Relaxed structures from a DFT study of interstitial Ta at the 90° Shockley partial in Si (Fd-3m)

They can include metastable forms and reference structures, such as a clean host or a free molecule. Learned potentials proposed many of the starting structures, and made any amorphous part.

The defect in the dipole's cell (Si576Ta, charge +2, net moment 3 μB), relaxed in r2SCAN:
577
Lattice="18.8602 -18.9094 0.0129 21.0645 18.9094 -0.0214 0 0 15.3992" pbc="T T T"
Si 19.648 -16.153 0.02
Si 21.835 -15.348 0.019
Si 15.08 -12.993 0.021
Si 21.743 -12.992 0.014
Si 17.303 -12.199 0.016
Si 23.927 -12.162 0.013
Si 10.551 -9.857 0.023
Si 17.267 -9.835 0.014
Si 23.9 -9.821 0.009
Si 19.493 -9.052 0.012
Si 19.519 -6.692 0.012
Si 26.126 -6.701 0.002
Si 8.255 -5.88 0.013
Si 15.072 -5.895 0.006
Si 21.747 -5.904 0.009
Si 28.339 -5.937 0.025
Si 28.381 -3.592 0.035
Si 15.167 -3.528 0.005
Si 21.848 -3.545 0.01
Si 3.681 -2.759 0.019
Si 17.441 -2.756 0.005
Si 24.083 -2.758 0.003
Si 17.735 -0.407 0.014
Si 1.085 0.394 0.03
Si 19.973 0.397 -0.003
Si 20.252 2.746 0.006
Si 7.342 2.789 0.001
Si 13.743 2.895 0.016
Si 22.501 3.544 0.009
Si 15.952 3.606 0.007
Si 36.258 3.556 0.005
Si 29.351 5.829 0.029
Si 16.013 5.941 0.01
Si 22.611 5.901 0.002
Si 18.223 6.71 0.003
Si 24.855 6.681 0.009
Si 31.589 6.65 0.013
Si 24.886 9.046 0.003
Si 11.643 9.06 -0.008
Si 18.245 9.056 0.005
Si 13.848 9.823 0.026
Si 20.452 9.848 -0.002
Si 27.121 9.827 0.014
Si 20.421 12.203 -0.004
Si 27.101 12.204 -0.002
Si 16.02 12.935 -0.009
Si 22.629 12.993 -0.005
Si 22.538 15.352 -0.007
Si 18.11 16.123 -0.009
Si 3.351 -0.4 0.08
Si 7.631 0.427 0.071
Si 34.069 2.664 0.098
Si 29.306 3.439 0.06
Si 13.826 12.156 0.06
Si 30.596 -2.861 0.16
Si 13.348 0.613 0.263
Si 31.137 -0.621 0.677
Si 11.135 0.616 1.254
Si 33.339 -0.619 1.673
Si 11.72 -3.422 1.805
Si 10.578 2.867 1.76
Si 18.536 -15.344 1.945
Si 18.429 -12.988 1.94
Si 25.026 -12.961 1.923
Si 13.9 -12.25 1.939
Si 20.636 -12.197 1.937
Si 13.897 -9.858 1.932
Si 20.6 -9.842 1.934
Si 27.187 -9.822 1.908
Si 16.137 -9.06 1.94
Si 29.404 -9.099 1.927
Si 9.425 -9.036 1.946
Si 22.808 -9.043 1.935
Si 29.399 -6.78 1.935
Si 16.168 -6.684 1.942
Si 22.833 -6.694 1.933
Si 9.435 -6.632 1.93
Si 18.415 -5.907 1.938
Si 25.049 -5.913 1.927
Si 11.687 -5.821 1.869
Si 25.136 -3.562 1.93
Si 4.835 -3.536 1.947
Si 18.516 -3.544 1.941
Si 33.749 -2.908 1.934
Si 20.767 -2.753 1.932
Si 14.057 -2.7 1.908
Si 21.04 -0.402 1.915
Si 27.604 -0.436 1.889
Si 23.31 0.387 1.867
Si 37.716 0.398 1.921
Si 23.61 2.736 1.92
Si 4.079 2.758 1.934
Si 16.964 2.756 1.937
Si 32.714 3.392 1.948
Si 19.189 3.547 1.934
Si 25.901 3.491 1.922
Si 6.23 3.607 1.905
Si 12.712 3.73 1.921
Si 32.725 5.805 1.923
Si 19.293 5.901 1.929
Si 25.979 5.867 1.922
Si 12.734 6.037 1.931
Si 14.948 6.739 1.935
Si 21.517 6.698 1.927
Si 8.344 6.766 1.862
Si 28.263 9.032 1.937
Si 14.952 9.066 1.947
Si 21.551 9.057 1.926
Si 17.151 9.845 1.93
Si 23.775 9.846 1.926
Si 17.117 12.188 1.93
Si 23.754 12.211 1.923
Si 19.309 12.984 1.924
Si 25.977 13.007 1.925
Si 19.215 15.333 1.918
Si 21.399 16.139 1.917
Si 21.088 18.498 1.928
Si 16.338 -16.152 1.95
Si 31.591 -6.016 2.023
Si 27.353 -2.793 1.96
Si 7.057 -2.706 1.956
Si 14.528 -0.372 2.01
Si 4.481 0.412 2
Si 16.746 0.402 1.962
Si 30.373 2.635 2.033
Si 28.238 6.634 1.963
Si 31.573 -3.692 2.094
Si 6.794 -0.34 2.107
Si 29.8 0.331 2.327
Si 11.234 -0.341 3.461
Si 34.255 0.33 3.682
Si 9.469 3.682 3.695
Si 26.09 -9.072 3.84
Si 12.777 -9.026 3.845
Si 12.794 -6.627 3.824
Si 24.071 -2.763 3.849
Si 10.659 -2.647 3.753
Si 24.287 -0.409 3.825
Si 36.568 -0.424 3.787
Si 1.108 0.402 3.847
Si 26.505 0.365 3.778
Si 33.994 2.696 3.829
Si 13.684 2.783 3.827
Si 22.515 3.54 3.845
Si 36.214 3.535 3.836
Si 22.622 5.903 3.847
Si 9.45 6.007 3.764
Si 24.867 6.686 3.843
Si 24.905 9.061 3.844
Si 20.413 12.192 3.848
Si 27.145 12.254 3.845
Si 22.619 12.983 3.846
Si 22.521 15.339 3.841
Si 18.109 16.14 3.84
Si 19.656 -16.149 3.869
Si 21.84 -15.342 3.87
Si 15.071 -13.009 3.857
Si 21.738 -12.993 3.862
Si 17.294 -12.211 3.86
Si 23.929 -12.195 3.857
Si 10.548 -9.865 3.861
Si 23.891 -9.853 3.856
Si 17.266 -9.847 3.858
Si 19.491 -9.06 3.858
Si 19.521 -6.701 3.857
Si 26.091 -6.745 3.851
Si 28.306 -6.045 3.856
Si 15.056 -5.867 3.863
Si 21.745 -5.906 3.856
Si 8.32 -5.801 3.862
Si 28.328 -3.738 3.866
Si 21.845 -3.552 3.852
Si 34.819 -3.617 3.884
Si 15.127 -3.491 3.869
Si 8.311 -3.386 3.853
Si 3.656 -2.769 3.863
Si 17.42 -2.742 3.867
Si 3.339 -0.409 3.87
Si 17.72 -0.393 3.922
Si 13.43 0.426 3.901
Si 19.991 0.396 3.873
Si 20.266 2.747 3.855
Si 26.976 2.693 3.876
Si 7.296 2.892 3.856
Si 15.9 3.554 3.857
Si 29.352 5.822 3.91
Si 15.99 5.906 3.859
Si 31.601 6.642 3.85
Si 18.205 6.688 3.853
Si 11.642 6.772 3.853
Si 18.235 9.037 3.851
Si 11.637 9.091 3.86
Si 13.854 9.815 3.879
Si 20.442 9.836 3.851
Si 27.144 9.863 3.852
Si 13.839 12.138 3.913
Si 16.018 12.95 3.864
Si 30.461 -2.875 4.027
Si 29.31 3.424 3.975
Si 7.704 0.602 4.123
Si 29.9 -0.625 4.533
Si 9.908 0.607 5.123
Si 27.687 -0.621 5.522
Si 10.445 2.851 5.628
Si 11.71 -3.431 5.738
Si 33.403 -0.439 5.712
Si 37.702 0.39 5.703
Si 8.358 6.747 5.714
Si 21.108 18.506 5.743
Si 16.314 -16.16 5.777
Si 18.519 -15.355 5.791
Si 18.419 -12.997 5.787
Si 25.025 -12.946 5.796
Si 13.945 -12.199 5.779
Si 20.628 -12.207 5.788
Si 20.59 -9.852 5.785
Si 13.92 -9.824 5.766
Si 27.194 -9.83 5.76
Si 22.798 -9.061 5.78
Si 29.399 -9.068 5.795
Si 9.424 -9.041 5.782
Si 16.156 -9.044 5.78
Si 16.182 -6.678 5.777
Si 22.815 -6.716 5.782
Si 29.395 -6.746 5.803
Si 9.434 -6.64 5.783
Si 31.599 -6.004 5.846
Si 18.427 -5.905 5.78
Si 25.026 -5.947 5.776
Si 11.681 -5.828 5.761
Si 4.82 -3.552 5.779
Si 25.084 -3.613 5.778
Si 18.53 -3.546 5.779
Si 27.293 -2.903 5.77
Si 20.78 -2.753 5.779
Si 33.701 -2.801 5.785
Si 7.028 -2.708 5.769
Si 14.018 -2.694 5.817
Si 21.059 -0.403 5.791
Si 4.32 0.406 5.822
Si 16.587 0.408 5.845
Si 23.297 0.401 5.772
Si 16.951 2.75 5.785
Si 23.591 2.75 5.779
Si 4.083 2.77 5.783
Si 19.184 3.539 5.776
Si 25.863 3.528 5.774
Si 32.842 3.518 5.77
Si 6.239 3.629 5.8
Si 12.658 3.583 5.754
Si 12.702 5.928 5.763
Si 19.291 5.898 5.777
Si 25.965 5.893 5.776
Si 32.79 5.889 5.765
Si 14.914 6.695 5.785
Si 21.518 6.689 5.772
Si 28.218 6.67 5.796
Si 14.935 9.034 5.8
Si 21.551 9.048 5.773
Si 28.255 9.054 5.782
Si 17.142 9.814 5.777
Si 23.775 9.835 5.77
Si 17.12 12.156 5.774
Si 23.749 12.199 5.767
Si 19.305 12.983 5.771
Si 25.969 12.994 5.768
Si 19.219 15.34 5.765
Si 21.406 16.143 5.766
Si 31.574 -3.68 5.901
Si 6.528 -0.374 5.883
Si 14.264 -0.333 5.947
Si 30.627 2.673 5.879
Si 31.22 0.368 6.176
Si 9.815 -0.372 7.308
Si 26.769 0.323 7.535
Si 10.409 -2.68 7.595
Si 24.445 -0.416 7.639
Si 34.524 0.339 7.599
Si 34.074 2.68 7.637
Si 9.466 3.675 7.587
Si 9.442 5.998 7.641
Si 19.648 -16.153 7.717
Si 21.834 -15.348 7.719
Si 15.084 -12.987 7.705
Si 21.742 -12.992 7.712
Si 17.306 -12.196 7.715
Si 23.927 -12.162 7.712
Si 10.553 -9.853 7.706
Si 17.269 -9.832 7.709
Si 23.9 -9.821 7.708
Si 12.789 -9.046 7.691
Si 19.494 -9.05 7.71
Si 26.107 -9.041 7.686
Si 12.816 -6.66 7.672
Si 19.52 -6.69 7.711
Si 26.125 -6.702 7.701
Si 8.256 -5.879 7.704
Si 15.073 -5.893 7.703
Si 21.748 -5.903 7.708
Si 28.338 -5.937 7.724
Si 28.378 -3.592 7.731
Si 34.809 -3.635 7.685
Si 8.186 -3.506 7.697
Si 15.168 -3.527 7.703
Si 21.849 -3.545 7.709
Si 3.681 -2.759 7.719
Si 17.441 -2.756 7.704
Si 24.084 -2.758 7.701
Si 17.735 -0.406 7.713
Si 36.738 -0.421 7.662
Si 1.086 0.394 7.729
Si 19.974 0.397 7.694
Si 20.252 2.746 7.705
Si 27.011 2.684 7.657
Si 7.341 2.79 7.701
Si 13.743 2.895 7.716
Si 29.312 3.443 7.722
Si 22.501 3.544 7.7
Si 15.952 3.606 7.707
Si 36.263 3.562 7.702
Si 29.354 5.834 7.703
Si 16.013 5.94 7.71
Si 22.611 5.902 7.703
Si 11.646 6.739 7.683
Si 18.223 6.71 7.703
Si 24.853 6.682 7.699
Si 31.593 6.655 7.676
Si 24.886 9.048 7.7
Si 11.642 9.061 7.691
Si 18.245 9.056 7.705
Si 13.847 9.824 7.726
Si 20.452 9.848 7.698
Si 27.12 9.832 7.706
Si 20.421 12.203 7.696
Si 27.101 12.208 7.699
Si 16.019 12.938 7.69
Si 22.629 12.994 7.694
Si 22.538 15.352 7.692
Si 18.108 16.125 7.69
Si 3.352 -0.4 7.78
Si 7.631 0.427 7.771
Si 13.825 12.157 7.759
Si 30.589 -2.857 7.86
Si 13.348 0.613 7.962
Si 31.121 -0.608 8.361
Si 11.135 0.617 8.954
Si 33.324 -0.613 9.356
Si 11.72 -3.419 9.505
Si 10.578 2.867 9.46
Si 32.781 3.343 9.532
Si 16.342 -16.153 9.639
Si 18.54 -15.343 9.644
Si 18.432 -12.988 9.636
Si 25.026 -12.96 9.622
Si 13.933 -12.238 9.64
Si 20.639 -12.197 9.636
Si 13.904 -9.847 9.621
Si 20.601 -9.842 9.632
Si 27.187 -9.821 9.607
Si 16.146 -9.055 9.637
Si 29.404 -9.098 9.627
Si 9.416 -9.028 9.618
Si 22.809 -9.044 9.634
Si 29.398 -6.778 9.634
Si 16.17 -6.68 9.639
Si 22.833 -6.694 9.632
Si 9.434 -6.622 9.627
Si 18.417 -5.905 9.637
Si 25.048 -5.915 9.626
Si 11.689 -5.819 9.566
Si 25.133 -3.564 9.628
Si 4.835 -3.535 9.648
Si 18.516 -3.542 9.64
Si 33.745 -2.902 9.629
Si 20.767 -2.754 9.63
Si 14.058 -2.699 9.607
Si 21.04 -0.402 9.613
Si 27.596 -0.443 9.581
Si 23.312 0.385 9.562
Si 37.716 0.398 9.613
Si 23.602 2.735 9.616
Si 4.08 2.759 9.633
Si 16.964 2.756 9.636
Si 19.189 3.547 9.633
Si 25.893 3.5 9.588
Si 6.23 3.607 9.604
Si 12.712 3.73 9.621
Si 32.76 5.845 9.571
Si 19.293 5.901 9.629
Si 25.976 5.874 9.616
Si 12.734 6.037 9.631
Si 28.239 6.638 9.628
Si 14.948 6.738 9.635
Si 21.516 6.698 9.626
Si 8.344 6.766 9.562
Si 28.256 9.038 9.632
Si 14.952 9.066 9.646
Si 21.551 9.057 9.626
Si 17.151 9.846 9.629
Si 23.775 9.847 9.623
Si 17.117 12.188 9.627
Si 23.753 12.211 9.622
Si 19.308 12.985 9.623
Si 25.976 13.009 9.624
Si 19.215 15.335 9.615
Si 21.399 16.139 9.615
Si 21.088 18.498 9.626
Si 31.591 -6.015 9.722
Si 27.351 -2.799 9.66
Si 7.057 -2.705 9.655
Si 14.529 -0.371 9.709
Si 4.482 0.413 9.7
Si 16.746 0.402 9.661
Si 30.355 2.599 9.679
Si 31.571 -3.69 9.79
Si 6.794 -0.339 9.806
Si 29.788 0.314 10.046
Si 11.234 -0.34 11.161
Si 34.246 0.314 11.368
Si 9.469 3.683 11.395
Si 26.091 -9.071 11.54
Si 12.804 -9.019 11.546
Si 12.795 -6.617 11.524
Si 24.067 -2.771 11.55
Si 10.659 -2.647 11.453
Si 24.273 -0.418 11.526
Si 36.572 -0.42 11.482
Si 26.497 0.332 11.48
Si 1.108 0.403 11.545
Si 34.043 2.677 11.526
Si 13.684 2.783 11.527
Si 22.516 3.542 11.544
Si 36.242 3.547 11.535
Si 22.622 5.904 11.546
Si 9.45 6.007 11.464
Si 24.868 6.687 11.541
Si 31.615 6.741 11.54
Si 24.903 9.062 11.543
Si 20.413 12.192 11.547
Si 27.143 12.255 11.545
Si 22.619 12.983 11.545
Si 22.521 15.339 11.54
Si 18.109 16.141 11.537
Si 19.657 -16.149 11.569
Si 21.841 -15.342 11.57
Si 15.087 -13.004 11.556
Si 21.74 -12.992 11.562
Si 17.308 -12.208 11.561
Si 23.931 -12.194 11.557
Si 23.892 -9.852 11.556
Si 10.547 -9.775 11.563
Si 17.269 -9.845 11.558
Si 19.494 -9.06 11.558
Si 19.521 -6.701 11.557
Si 26.092 -6.743 11.551
Si 28.308 -6.043 11.556
Si 15.06 -5.866 11.563
Si 21.745 -5.909 11.556
Si 8.318 -5.8 11.562
Si 28.328 -3.735 11.568
Si 21.841 -3.555 11.553
Si 34.818 -3.616 11.578
Si 15.127 -3.489 11.569
Si 8.311 -3.385 11.553
Si 3.656 -2.768 11.563
Si 17.421 -2.742 11.566
Si 3.34 -0.408 11.57
Si 17.72 -0.393 11.622
Si 13.43 0.426 11.601
Si 19.992 0.395 11.572
Si 20.265 2.747 11.554
Si 26.886 2.671 11.57
Si 7.296 2.892 11.556
Si 15.9 3.554 11.557
Ta 31.618 4.215 11.581
Si 29.309 5.835 11.595
Si 15.99 5.906 11.559
Si 18.205 6.688 11.552
Si 11.642 6.772 11.552
Si 18.234 9.038 11.55
Si 11.637 9.092 11.559
Si 13.855 9.815 11.578
Si 20.442 9.837 11.551
Si 27.142 9.862 11.552
Si 13.84 12.137 11.611
Si 16.018 12.951 11.562
Si 30.465 -2.876 11.728
Si 29.219 3.358 11.684
Si 7.705 0.602 11.823
Si 29.904 -0.626 12.253
Si 9.908 0.607 12.823
Si 27.689 -0.619 13.238
Si 10.446 2.851 13.327
Si 11.71 -3.43 13.438
Si 33.427 -0.446 13.415
Si 37.703 0.389 13.403
Si 8.358 6.747 13.414
Si 21.109 18.506 13.441
Si 16.317 -16.163 13.487
Si 18.522 -15.356 13.492
Si 18.423 -12.998 13.491
Si 25.025 -12.945 13.496
Si 13.965 -12.207 13.477
Si 20.63 -12.207 13.489
Si 20.591 -9.852 13.487
Si 13.919 -9.828 13.476
Si 27.194 -9.83 13.46
Si 22.799 -9.061 13.48
Si 29.4 -9.068 13.495
Si 9.413 -9.035 13.511
Si 16.158 -9.048 13.482
Si 16.18 -6.68 13.479
Si 22.816 -6.715 13.483
Si 29.396 -6.746 13.504
Si 9.432 -6.631 13.486
Si 31.601 -6.006 13.545
Si 18.426 -5.907 13.481
Si 25.027 -5.947 13.477
Si 11.682 -5.828 13.465
Si 4.819 -3.552 13.479
Si 25.084 -3.612 13.481
Si 18.528 -3.548 13.48
Si 27.294 -2.903 13.473
Si 20.778 -2.755 13.48
Si 33.708 -2.809 13.487
Si 7.027 -2.709 13.47
Si 14.018 -2.694 13.518
Si 21.055 -0.405 13.491
Si 4.32 0.406 13.521
Si 16.587 0.407 13.545
Si 23.294 0.397 13.476
Si 16.951 2.75 13.484
Si 23.582 2.747 13.48
Si 4.083 2.77 13.483
Si 19.185 3.539 13.476
Si 25.854 3.535 13.501
Si 6.239 3.629 13.5
Si 12.658 3.583 13.454
Si 12.702 5.928 13.462
Si 19.291 5.898 13.476
Si 25.961 5.897 13.477
Si 32.802 5.9 13.513
Si 14.914 6.695 13.484
Si 21.518 6.689 13.473
Si 28.222 6.661 13.521
Si 14.935 9.034 13.5
Si 21.551 9.049 13.473
Si 28.249 9.05 13.482
Si 17.142 9.815 13.476
Si 23.775 9.834 13.472
Si 17.12 12.156 13.473
Si 23.748 12.199 13.467
Si 19.304 12.984 13.47
Si 25.969 12.993 13.469
Si 19.218 15.34 13.464
Si 21.406 16.143 13.465
Si 31.579 -3.683 13.6
Si 6.528 -0.374 13.583
Si 14.264 -0.333 13.647
Si 30.605 2.627 13.633
Si 32.935 3.458 13.577
Si 31.25 0.346 13.892
Si 9.815 -0.373 15.008
Si 26.763 0.325 15.247
Si 10.408 -2.68 15.296
Si 24.442 -0.416 15.344
Si 34.533 0.333 15.311
Si 9.466 3.675 15.287
Si 9.442 5.997 15.341
Si 12.787 -9.049 15.4
Si 26.108 -9.041 15.386
Si 12.815 -6.663 15.375
Si 34.812 -3.64 15.39
Si 8.185 -3.506 15.397
Si 36.746 -0.423 15.366
Si 27.006 2.685 15.376
Si 11.646 6.739 15.383
